Relaxed structures from a DFT study of interstitial O near the interface of amorphous Al2O3 on amorphous InGa3Zn2O8

They can include metastable forms and reference structures, such as a clean host or a free molecule. Learned potentials proposed many of the starting structures, and made any amorphous part.

A periodic cell (Al52Ga30In10O159Zn20, charge +2, net moment 2 μB), relaxed in r2SCAN:
271
Lattice="11 0 0 0 11 0 0 0 25.3497" pbc="T T T"
Ga 8.347 3.812 0.219
O 7.838 9.38 0.215
O 0.239 9.911 0.265
In 2.53 3.921 0.381
Zn 7.477 0.306 0.69
Zn 3.596 0.718 0.651
Ga 9.549 9.104 0.903
Ga 5.571 5.216 0.963
O 5.886 7.152 0.972
Ga 3.202 7.298 1.047
O 3.697 5.493 1.129
O 5.749 3.167 1.199
O 8.876 5.377 1.236
In 10.862 6.162 1.162
O 1.376 7.707 1.241
O 9.031 2.755 1.596
O 2.906 2.318 1.66
Zn 10.981 2.866 1.651
O 3.257 10.159 1.721
O 0.354 0.959 1.761
Zn 1.389 9.974 1.88
O 8.952 10.536 2.144
O 6.272 0.359 2.218
O 0.691 4.518 2.349
O 9.804 7.779 2.296
Ga 6.031 2.108 2.629
O 3.881 7.831 2.713
O 5.976 5.406 2.845
Zn 8.263 6.398 2.795
Ga 5.614 7.246 3.1
Ga 10.207 0.43 3.155
Zn 8.752 3.677 3.22
O 7.269 7.946 3.34
Ga 2.753 1.988 3.433
Ga 3.812 9.869 3.431
In 7.266 9.984 3.482
O 0.339 9.902 3.602
O 4.584 2.477 3.841
O 7.265 2.551 3.933
Zn 4.697 4.532 3.915
Ga 10.684 8.163 3.853
O 2.812 0.337 4.136
Ga 1.238 4.75 4.07
O 0.908 6.766 4.108
O 9.953 1.912 4.29
Zn 2.872 7.108 4.306
O 8.734 5.211 4.36
O 5.377 9.791 4.383
O 1.686 2.91 4.587
O 3.026 5.162 4.664
O 8.645 10.73 4.916
O 5.024 7.173 5.031
O 2.918 8.907 5.017
Zn 1.575 10.321 5.145
Ga 8.232 1.56 5.19
Ga 5.3 2.317 5.567
O 10.03 8.084 5.571
O 5.68 4.139 5.67
Zn 10.687 2.881 5.865
O 0.484 4.696 5.852
Ga 4.611 8.827 5.904
In 7.606 4.798 6.027
O 6.583 1.111 6.065
Zn 0.239 6.592 6.061
Zn 4.803 5.933 6.42
O 8.665 2.911 6.515
In 2.424 3.863 6.555
In 9.182 9.649 6.679
O 3.892 2.31 6.761
O 0.604 10.296 6.766
O 4.553 10.385 6.992
O 7.178 9.151 7.232
Ga 6.328 10.77 7.37
O 0.905 2.485 7.462
O 6.475 5.926 7.519
O 1.389 7.098 7.505
O 9.653 6.422 7.647
Zn 1.552 0.656 7.734
O 3.684 5.083 7.741
O 4.327 7.963 7.729
O 9.305 5.251 7.762
Ga 0.879 8.779 7.884
O 8.908 0.308 8.028
Ga 4.43 1.852 8.463
In 8.038 2.202 8.534
O 10.126 8.928 8.564
O 6.133 1.137 8.675
Zn 2.961 6.718 8.716
Ga 3.916 9.709 8.671
In 6.275 7.77 8.753
O 3.149 0.645 8.882
Ga 5.466 4.778 8.917
O 2.129 9.362 9.027
O 7.138 3.982 9.178
Ga 0.38 2.705 9.273
O 9.651 3.163 9.614
O 4.502 3.253 9.632
O 5.553 9.649 9.602
O 0.29 0.822 9.704
Ga 9.635 10.852 9.727
O 1.645 3.922 9.83
O 4.96 6.273 9.898
Zn 8.665 4.937 10.031
O 7.873 7.16 9.955
Ga 9.568 7.869 10.008
O 10.24 6.204 10.328
Zn 1.96 10.994 10.378
O 8.24 0.925 10.533
Zn 6.321 0.194 10.573
O 2.358 6.888 10.711
Ga 3.116 3.295 10.836
O 9.795 9.45 11.03
In 0.881 5.367 11.24
O 3.084 9.799 11.354
O 2.457 1.708 11.497
In 9.22 2.436 11.73
Ga 4.271 6.438 11.667
Zn 7.663 6.444 11.875
O 5.323 1.067 11.999
O 8.236 4.557 12.021
O 3.514 4.668 12.013
Ga 2.212 8.351 11.969
O 10.982 3.52 12.068
O 5.92 7.087 12.331
Zn 3.738 0.154 12.566
O 10.33 0.967 12.847
Ga 1.105 1.49 12.8
Ga 9.833 9.135 12.893
O 8.407 7.932 12.978
O 0.605 8.322 12.978
O 3.43 7.47 13.052
O 0.718 5.635 13.308
Ga 6.184 1.904 13.359
O 2.007 0.011 13.496
O 8.042 2.142 13.539
Ga 6.631 8.352 13.531
O 6.023 3.73 13.561
Al 7.853 4.137 13.746
Zn 4.145 4.194 13.752
O 6.494 10.143 13.753
Al 0.171 4.054 13.852
O 1.379 2.761 14.028
Al 0.734 7.068 14.283
O 9.528 4.029 14.547
O 9.714 10.02 14.493
Ga 9.476 0.923 14.625
O 7.506 5.654 14.712
Al 3.744 7.522 14.866
O 4.217 5.73 15.017
O 5.515 1.432 15.076
O 5.78 7.654 15.088
O 3.422 9.328 15.11
Al 2.053 10.478 15.153
O 2.095 6.838 15.324
O 10.344 7.292 15.302
Al 6.456 10.911 15.314
O 3.313 3.462 15.491
Al 5.901 5.821 15.598
Al 8.777 6.52 15.699
Al 1.52 2.523 15.809
O 0.83 4.302 15.823
O 8.057 0.43 15.889
O 10.566 1.92 15.876
Al 2.542 5.149 15.855
O 2.342 0.966 16.04
Al 9.997 8.989 15.995
O 0.733 9.656 16.038
O 8.304 8.236 16.095
Al 4.812 2.739 16.158
Al 9.854 3.593 16.361
O 5.873 4.15 16.43
O 5.781 9.841 16.517
Al 6.64 8.248 16.728
Al 4.121 9.379 16.755
O 9.038 5.205 16.894
O 8.162 2.897 16.952
O 4.104 7.66 17.014
O 6.745 6.396 17.149
Al 7.376 4.444 17.347
Al 8.043 1.241 17.474
O 2.646 5.306 17.603
O 4.391 1.98 17.652
O 2.973 10.219 17.667
O 1.63 2.592 17.754
Al 1.224 9.64 17.771
Al 2.767 1.051 17.91
Al 2.936 6.982 18.148
O 10.263 9.133 18.077
O 10.407 3.493 18.18
O 1.481 7.975 18.241
O 6.615 0.65 18.327
Al 1.286 4.348 18.363
O 9.444 0.826 18.471
Al 0.006 1.821 18.521
O 6.928 8.566 18.455
O 0.99 0.233 18.569
O 0.214 5.743 18.604
Al 9.55 5.075 18.949
Al 7.335 6.86 18.918
Al 10.84 7.452 18.956
O 7.589 4.808 19.07
O 9.082 6.886 19.071
Al 5.215 1.597 19.204
Al 9.528 10.254 19.333
Al 6.463 10.097 19.363
O 3.483 0.973 19.665
O 4.826 9.371 19.681
O 3.539 6.816 19.781
O 6.024 2.954 20.132
O 1.991 4.248 20.074
O 6.051 6.477 20.091
O 0.56 1.911 20.234
O 8.033 10.08 20.231
Al 1.079 0.161 20.463
Al 6.231 4.738 20.522
O 5.794 0.497 20.621
O 2.214 9.757 20.61
O 9.855 4.708 20.672
O 0.266 7.518 20.68
Al 4.986 7.85 20.663
O 10.533 10.326 20.747
Al 3.885 10.518 20.674
Al 3.021 5.517 20.833
Al 1.397 3.031 21.24
O 4.461 4.664 21.441
Al 6.637 1.855 21.472
Al 0.118 5.837 21.522
Al 1.813 8.154 21.542
O 6.307 8.576 21.695
O 1.864 6.25 21.936
O 3.672 8.139 21.935
Al 7.678 9.567 21.895
O 8.316 2.348 21.975
O 7.254 4.899 22.04
Al 8.942 4.224 22.144
O 2.777 2.44 22.244
O 1.084 0.414 22.266
O 0.496 3.975 22.385
O 4.008 10.916 22.499
Al 10.705 10.178 22.563
Al 4.207 3.397 22.655
O 9.18 9.061 22.7
O 5.701 2.473 22.847
O 9.864 6.03 22.766
O 7.178 0.076 22.881
Al 2.564 0.813 23.036
O 0.89 8.839 23.045
Al 8.498 1.337 23.448
Al 6.644 5.756 23.475
Al 9.307 7.477 23.514
Al 4.25 7.901 23.552
Al 5.458 10.758 23.551
O 5.085 6.407 23.688
O 10.014 0.48 23.857
O 9.313 3.785 23.944
Al 0.076 3.966 24.05
O 7.66 7.099 24.044
O 5.411 9.119 24.245
O 4.093 3.479 24.417
O 2.137 0.553 24.695
O 2.893 8.013 24.692
Al 5.755 2.602 24.755
O 6.694 4.538 24.831
Al 1.071 8.41 24.794
O 5.193 0.858 24.913
O 7.584 1.924 24.87
O 0.956 5.159 24.997
O 10.295 7.706 24.977
O 0.544 2.596 25.068
Al 6.655 8.154 25.092
Al 0.41 0.763 25.173

A periodic cell (Al52Ga30In10O159Zn20), relaxed in r2SCAN:
271
Lattice="11 0 0 0 11 0 0 0 25.3497" pbc="T T T"
Ga 8.364 3.918 0.249
O 7.867 9.387 0.231
O 0.285 9.926 0.273
In 2.52 3.926 0.413
Zn 7.55 0.338 0.707
Zn 3.608 0.714 0.685
O 5.652 7.199 0.789
Ga 9.591 9.112 0.915
Ga 5.546 5.237 0.974
Ga 3.412 7.354 1.017
O 5.781 3.194 1.213
O 3.686 5.487 1.151
O 8.933 5.48 1.194
In 10.962 6.207 1.218
O 1.501 7.748 1.201
O 8.982 2.849 1.639
O 2.968 2.324 1.672
Zn 10.931 2.901 1.687
O 3.32 10.122 1.715
O 0.353 1.016 1.758
Zn 1.465 9.777 1.873
O 8.997 10.572 2.133
O 6.28 0.372 2.181
O 0.758 4.511 2.332
O 9.871 7.813 2.304
Ga 6.04 2.112 2.637
O 6.009 5.491 2.816
Zn 8.319 6.398 2.829
O 3.927 7.833 2.777
O 7.281 7.993 3.139
Ga 10.282 0.421 3.164
Zn 8.701 3.672 3.328
Ga 5.629 7.287 3.279
Ga 3.874 9.879 3.443
In 7.308 10.02 3.449
Ga 2.809 2.053 3.456
O 0.414 9.894 3.575
O 4.635 2.554 3.87
O 0.986 6.769 3.921
Ga 10.769 8.142 3.881
O 7.272 2.463 3.965
Zn 4.782 4.591 3.955
O 2.891 0.379 4.101
Ga 1.268 4.853 4.074
O 9.977 1.891 4.3
O 8.694 5.234 4.402
Zn 2.843 7.171 4.379
O 5.45 9.798 4.374
O 1.727 2.984 4.578
O 3.096 5.227 4.701
O 8.652 10.695 4.93
O 3.019 8.959 5.044
O 5.163 7.222 5.126
Zn 1.658 10.372 5.114
Ga 8.275 1.523 5.251
O 10.043 8.062 5.527
Ga 5.418 2.413 5.593
O 5.835 4.227 5.673
O 0.479 4.754 5.816
Zn 10.676 2.951 5.862
Ga 4.737 8.89 5.968
O 6.626 1.16 6.157
In 7.74 4.924 6.272
Zn 4.781 5.928 6.437
Zn 10.83 6.46 6.438
O 8.733 2.877 6.549
In 2.417 3.908 6.542
In 9.017 9.474 6.648
O 3.96 2.415 6.743
O 0.627 10.372 6.671
O 4.586 10.471 7.006
O 6.98 9.082 7.101
O 0.913 2.525 7.435
O 1.359 7.153 7.417
Ga 6.386 10.807 7.479
O 6.337 5.968 7.648
Zn 1.542 0.687 7.693
O 9.215 5.416 7.733
O 3.618 5.132 7.756
O 9.363 6.897 7.811
O 4.261 8.024 7.755
Ga 0.875 8.843 7.753
O 8.579 0.165 8.023
Ga 4.396 1.898 8.454
In 7.985 2.179 8.527
O 10.142 9.116 8.501
Ga 3.882 9.773 8.637
Zn 2.848 6.767 8.713
O 6.069 1.185 8.752
In 6.179 7.791 8.79
O 3.099 0.709 8.872
Ga 5.382 4.812 8.947
O 2.089 9.424 8.948
O 7.042 3.944 9.143
Ga 0.331 2.696 9.226
O 0.204 0.808 9.609
O 9.605 3.133 9.584
O 4.417 3.292 9.64
Zn 8.652 4.949 9.632
O 5.516 9.709 9.59
Ga 9.482 7.761 9.669
Ga 9.569 10.771 9.684
O 1.559 3.932 9.83
O 4.837 6.295 9.964
O 7.729 7.372 10.054
Zn 1.861 10.971 10.321
O 8.226 0.906 10.537
O 9.963 6.178 10.498
Zn 6.311 0.208 10.594
O 2.046 6.9 10.602
Ga 3.03 3.325 10.832
O 9.78 9.354 10.945
In 0.707 5.37 11.203
O 2.978 9.784 11.325
O 2.408 1.704 11.469
In 9.158 2.477 11.701
Ga 4.456 6.334 11.776
Zn 7.905 6.355 11.792
Ga 2.181 8.262 11.874
O 3.529 4.646 12.04
O 5.3 1.012 12.053
O 10.974 3.49 12.067
O 8.193 4.419 12.078
O 6.088 6.867 12.437
Zn 3.66 0.145 12.505
O 10.3 0.996 12.819
Ga 1.068 1.509 12.777
Ga 9.848 9.067 12.782
O 3.492 7.448 12.956
O 0.635 8.306 12.991
O 8.508 7.798 13.054
O 0.665 5.616 13.301
Ga 6.175 1.84 13.401
O 1.973 0.035 13.499
Ga 6.739 8.229 13.549
O 8.027 2.07 13.6
O 5.991 3.654 13.656
Al 0.15 4.029 13.832
Zn 4.107 4.105 13.765
Al 7.827 4.078 13.788
O 6.562 10.026 13.771
O 1.382 2.763 14.03
Al 0.721 7.046 14.268
O 9.711 9.983 14.399
Ga 9.461 0.892 14.579
O 9.528 3.998 14.572
O 7.503 5.583 14.776
Al 3.756 7.49 14.793
O 4.214 5.691 15
O 5.532 1.35 15.121
O 5.775 7.604 15.094
O 3.393 9.284 15.091
Al 2.03 10.457 15.134
O 2.113 6.807 15.269
O 10.36 7.26 15.333
Al 6.491 10.83 15.312
O 3.318 3.419 15.513
Al 5.888 5.777 15.614
Al 8.79 6.48 15.702
Al 1.514 2.495 15.809
Al 2.549 5.126 15.848
O 8.091 0.347 15.91
O 10.568 1.888 15.869
O 0.842 4.279 15.86
Al 9.973 8.977 15.899
O 2.335 0.936 16.044
O 0.694 9.656 16.035
O 8.295 8.203 16.086
Al 4.825 2.688 16.168
Al 9.858 3.557 16.364
O 5.855 4.117 16.477
O 5.77 9.796 16.518
Al 6.622 8.204 16.735
Al 4.104 9.344 16.732
O 8.16 2.862 16.948
O 9.047 5.177 16.916
O 4.122 7.635 17.028
O 6.739 6.364 17.17
Al 7.38 4.416 17.354
Al 8.055 1.202 17.47
O 2.654 5.294 17.597
O 4.393 1.94 17.665
O 2.958 10.185 17.653
O 1.635 2.567 17.762
Al 1.196 9.619 17.769
Al 2.768 1.016 17.912
Al 2.944 6.966 18.146
O 10.286 9.12 18.137
O 10.411 3.471 18.187
O 1.487 7.951 18.224
O 6.626 0.619 18.33
Al 1.283 4.333 18.341
O 9.453 0.817 18.486
Al 0.017 1.806 18.529
O 6.936 8.54 18.46
O 0.994 0.218 18.58
O 0.217 5.73 18.599
Al 9.556 5.059 18.946
Al 7.341 6.835 18.922
Al 10.841 7.443 18.951
O 7.601 4.777 19.078
O 9.086 6.865 19.076
Al 5.225 1.563 19.215
Al 6.473 10.068 19.372
Al 9.549 10.25 19.355
O 3.486 0.941 19.675
O 4.826 9.358 19.667
O 3.548 6.8 19.778
O 6.048 2.921 20.136
O 1.982 4.244 20.069
O 6.055 6.448 20.088
O 0.568 1.907 20.244
O 8.049 10.075 20.232
Al 1.088 0.16 20.475
Al 6.239 4.71 20.524
O 5.808 0.473 20.628
Al 5.001 7.833 20.644
O 2.201 9.747 20.599
O 9.868 4.708 20.676
O 0.275 7.511 20.675
Al 3.879 10.481 20.683
Al 3.029 5.499 20.823
O 10.535 10.345 20.781
Al 1.397 3.035 21.249
O 4.463 4.622 21.402
Al 6.657 1.829 21.486
Al 0.126 5.841 21.525
Al 1.82 8.155 21.534
O 6.339 8.57 21.646
O 1.882 6.25 21.927
O 3.683 8.187 21.896
Al 7.694 9.572 21.899
O 8.338 2.355 21.982
O 7.272 4.892 22.038
Al 8.957 4.221 22.15
O 1.109 0.418 22.276
O 2.781 2.459 22.257
O 0.493 3.979 22.396
O 4.011 10.931 22.496
Al 10.722 10.194 22.593
Al 4.221 3.407 22.668
O 9.19 9.072 22.724
O 9.872 6.048 22.768
O 7.194 0.104 22.862
O 5.714 2.474 22.851
O 0.913 8.843 23.039
Al 2.579 0.835 23.051
Al 8.525 1.363 23.467
Al 6.66 5.775 23.459
O 5.085 6.396 23.494
Al 9.328 7.487 23.546
Al 4.296 7.918 23.498
Al 5.467 10.805 23.543
O 10.035 0.496 23.878
O 9.317 3.801 23.958
Al 0.083 3.994 24.07
O 7.665 7.118 24.058
O 5.46 9.148 24.175
O 4.109 3.503 24.429
O 2.159 0.585 24.709
O 2.962 8.032 24.651
Al 5.769 2.616 24.775
O 6.699 4.585 24.841
Al 1.136 8.411 24.784
O 5.182 0.883 24.908
O 7.595 1.933 24.877
O 0.972 5.193 24.992
O 10.346 7.724 24.984
O 0.555 2.627 25.088
Al 6.66 8.197 25.089
Al 0.444 0.784 25.228

A periodic cell (Al52Ga30In10O159Zn20), relaxed in r2SCAN:
271
Lattice="11 0 0 0 11 0 0 0 25.3497" pbc="T T T"
Ga 8.36 3.886 0.212
O 7.844 9.397 0.222
O 0.268 9.899 0.267
In 2.496 3.892 0.444
O 5.566 7.165 0.642
Zn 3.591 0.696 0.724
Zn 7.52 0.359 0.763
Ga 9.559 9.107 0.927
Ga 5.527 5.218 0.965
Ga 3.422 7.324 1.011
O 8.912 5.464 1.128
O 5.766 3.191 1.239
O 3.666 5.452 1.17
O 1.498 7.724 1.203
In 10.951 6.194 1.259
O 9.025 2.817 1.567
O 0.349 0.968 1.74
O 2.973 2.302 1.724
Zn 10.96 2.852 1.675
O 3.281 10.096 1.738
Zn 1.426 9.715 1.89
O 8.951 10.568 2.14
O 6.234 0.38 2.237
O 0.747 4.467 2.313
O 9.818 7.805 2.314
Ga 5.997 2.13 2.714
Zn 8.231 6.394 2.726
O 5.998 5.548 2.775
O 3.929 7.8 2.773
Ga 10.261 0.401 3.146
O 7.223 8.014 3.063
Zn 8.761 3.679 3.239
Ga 5.604 7.3 3.404
Ga 2.844 2.033 3.526
Ga 3.844 9.859 3.461
In 7.26 10.026 3.502
O 0.333 9.831 3.575
Zn 4.698 4.59 3.827
O 7.349 2.509 3.884
O 0.869 6.719 3.852
O 4.634 2.563 3.971
Ga 10.642 8.077 3.954
O 2.857 0.338 4.142
Ga 1.193 4.809 4.071
O 9.995 1.857 4.276
O 8.752 5.266 4.255
Zn 2.735 7.114 4.273
O 5.4 9.674 4.407
O 1.682 2.948 4.587
O 3.025 5.21 4.591
O 2.928 8.87 5.003
O 8.643 10.687 4.952
Zn 1.55 10.278 5.059
Ga 8.253 1.541 5.192
O 5.154 7.171 5.21
O 5.854 4.387 5.43
O 10.075 8.093 5.674
Ga 5.43 2.605 5.837
O 0.445 4.726 5.829
Zn 10.697 2.846 5.898
O 6.539 1.092 5.956
Ga 4.56 8.778 5.999
In 7.82 4.923 6.128
O 8.725 2.875 6.475
In 2.369 3.916 6.526
Zn 4.867 5.815 6.498
Zn 10.789 6.403 6.621
O 3.774 2.241 6.749
In 9.089 9.611 6.75
O 0.957 10.49 6.808
O 4.479 10.379 7.005
O 7.082 9.151 7.239
Zn 2.291 0.854 7.255
Ga 6.279 10.798 7.257
O 0.998 2.43 7.388
O 9.213 5.726 7.425
O 1.366 7.179 7.419
O 6.036 3.181 7.668
O 3.55 5.118 7.674
O 6.454 5.903 7.661
O 4.303 7.979 7.785
Ga 0.988 8.914 7.797
O 8.922 0.326 8.055
Ga 4.658 1.995 8.493
In 7.927 2.274 8.495
O 10.217 8.937 8.454
Zn 2.928 6.727 8.654
O 6.18 0.894 8.764
In 6.242 7.732 8.821
Ga 3.964 9.751 8.769
O 3.336 0.711 8.952
Ga 5.732 4.652 9.009
O 2.185 9.331 9.092
Ga 0.443 2.614 9.16
Zn 9.02 5.123 9.244
O 9.729 3.166 9.421
O 7.402 4.107 9.659
O 4.611 3.262 9.819
O 1.68 3.88 9.771
O 5.485 9.495 9.815
Ga 9.619 10.982 9.771
O 0.257 0.888 9.898
O 4.989 6.176 9.899
O 7.936 7.267 9.943
Ga 9.634 7.928 9.892
Zn 1.941 0.038 10.241
O 10.365 6.279 10.178
Zn 6.319 0.109 10.616
O 8.211 1.001 10.575
O 2.391 6.895 10.676
Ga 3.122 3.309 10.83
O 9.812 9.486 10.97
In 0.93 5.372 11.14
O 2.972 9.892 11.399
O 2.474 1.756 11.566
In 9.133 2.631 11.569
Ga 4.33 6.394 11.638
Zn 7.76 6.296 11.683
O 0.006 3.535 11.936
Ga 2.238 8.343 11.914
O 3.438 4.697 12.042
O 5.338 1.013 12.055
O 8.34 4.536 12.205
O 6.014 6.926 12.332
Zn 3.647 0.27 12.544
O 10.262 1.143 12.831
Ga 1.047 1.581 12.771
Ga 9.833 9.092 12.806
O 8.477 7.828 12.934
O 3.499 7.492 12.999
O 0.636 8.321 12.953
O 0.654 5.639 13.246
Ga 6.188 1.903 13.372
O 1.931 0.106 13.527
Ga 6.705 8.238 13.476
O 8.024 2.164 13.623
O 5.995 3.721 13.61
Al 0.047 4.06 13.643
Zn 4.12 4.192 13.739
O 6.584 10.034 13.75
Al 7.846 4.094 13.844
O 1.266 2.865 14.069
Al 0.732 7.052 14.232
O 9.726 10.031 14.387
Ga 9.45 0.97 14.561
O 9.576 4.059 14.612
O 7.511 5.605 14.8
Al 3.751 7.512 14.813
O 4.22 5.719 15.029
O 5.531 1.384 15.089
O 5.793 7.623 15.071
O 3.366 9.316 15.091
Al 2.005 10.49 15.144
O 2.098 6.796 15.266
O 10.357 7.287 15.278
Al 6.493 10.86 15.274
O 3.31 3.439 15.485
Al 5.894 5.803 15.62
Al 8.808 6.493 15.707
Al 1.472 2.517 15.833
O 8.09 0.378 15.887
O 10.562 1.908 15.903
Al 2.578 5.136 15.882
Al 9.975 9.002 15.866
O 2.322 0.965 16.049
Al 4.814 2.707 16.147
O 8.316 8.218 16.089
O 0.681 9.673 16.053
O 0.888 4.286 16.16
Al 9.895 3.586 16.397
O 5.861 4.129 16.462
O 5.773 9.828 16.49
Al 6.629 8.234 16.709
Al 4.103 9.39 16.714
O 8.169 2.883 16.94
O 9.054 5.202 16.937
O 4.122 7.679 17.007
O 6.732 6.39 17.174
Al 7.382 4.426 17.348
Al 8.065 1.218 17.456
O 2.724 5.328 17.627
O 4.395 1.956 17.65
O 2.956 10.207 17.66
O 1.629 2.531 17.818
Al 1.189 9.628 17.788
Al 2.765 1.036 17.922
Al 2.969 7.001 18.148
O 10.384 3.47 18.23
Al 1.262 4.352 18.214
O 1.496 7.962 18.241
O 10.291 9.116 18.17
O 6.632 0.634 18.322
O 6.934 8.565 18.442
O 9.444 0.817 18.496
O 0.977 0.207 18.618
Al 0.014 1.812 18.565
O 0.206 5.747 18.599
Al 7.332 6.856 18.912
Al 9.549 5.059 18.962
Al 10.835 7.453 18.95
O 7.59 4.785 19.075
O 9.078 6.872 19.104
Al 5.229 1.577 19.199
Al 6.476 10.089 19.358
Al 9.545 10.252 19.367
O 3.5 0.953 19.669
O 4.838 9.361 19.689
O 3.563 6.827 19.785
O 1.956 4.26 20.028
O 6.045 2.927 20.133
O 6.058 6.461 20.09
O 8.038 10.065 20.242
O 0.545 1.895 20.288
Al 1.069 0.152 20.502
Al 6.237 4.714 20.512
O 5.808 0.477 20.618
O 2.207 9.753 20.61
O 9.857 4.7 20.69
O 0.271 7.498 20.684
Al 4.987 7.827 20.655
Al 3.885 10.503 20.686
Al 3.021 5.489 20.774
O 10.52 10.325 20.805
Al 1.403 3.057 21.223
O 4.445 4.612 21.384
Al 6.64 1.831 21.487
Al 0.123 5.809 21.547
Al 1.824 8.169 21.547
O 6.339 8.563 21.658
O 1.889 6.268 21.89
O 3.679 8.201 21.909
Al 7.692 9.58 21.914
O 8.321 2.343 21.977
O 7.261 4.883 22.031
Al 8.933 4.193 22.142
O 2.767 2.454 22.248
O 1.101 0.388 22.304
O 0.532 4.018 22.392
O 4.009 10.946 22.495
Al 10.708 10.18 22.618
Al 4.203 3.405 22.669
O 9.178 9.061 22.74
O 9.867 6.042 22.78
O 7.182 0.104 22.867
O 5.691 2.462 22.855
O 0.895 8.817 23.046
Al 2.571 0.836 23.062
O 5.074 6.391 23.399
Al 8.514 1.364 23.477
Al 6.654 5.765 23.452
Al 4.283 7.918 23.511
Al 9.32 7.474 23.562
Al 5.456 10.826 23.553
O 10.02 0.487 23.884
O 9.326 3.757 23.925
Al 0.093 3.985 24.065
O 7.646 7.114 24.05
O 5.453 9.154 24.149
O 4.088 3.499 24.433
O 2.946 8.004 24.648
O 2.167 0.56 24.72
Al 5.744 2.614 24.795
O 6.675 4.565 24.821
Al 1.116 8.381 24.795
O 5.164 0.878 24.933
O 7.568 1.931 24.878
O 0.956 5.184 25.008
O 10.326 7.706 25.003
O 0.583 2.604 25.062
Al 6.65 8.21 25.072
Al 0.446 0.755 25.225
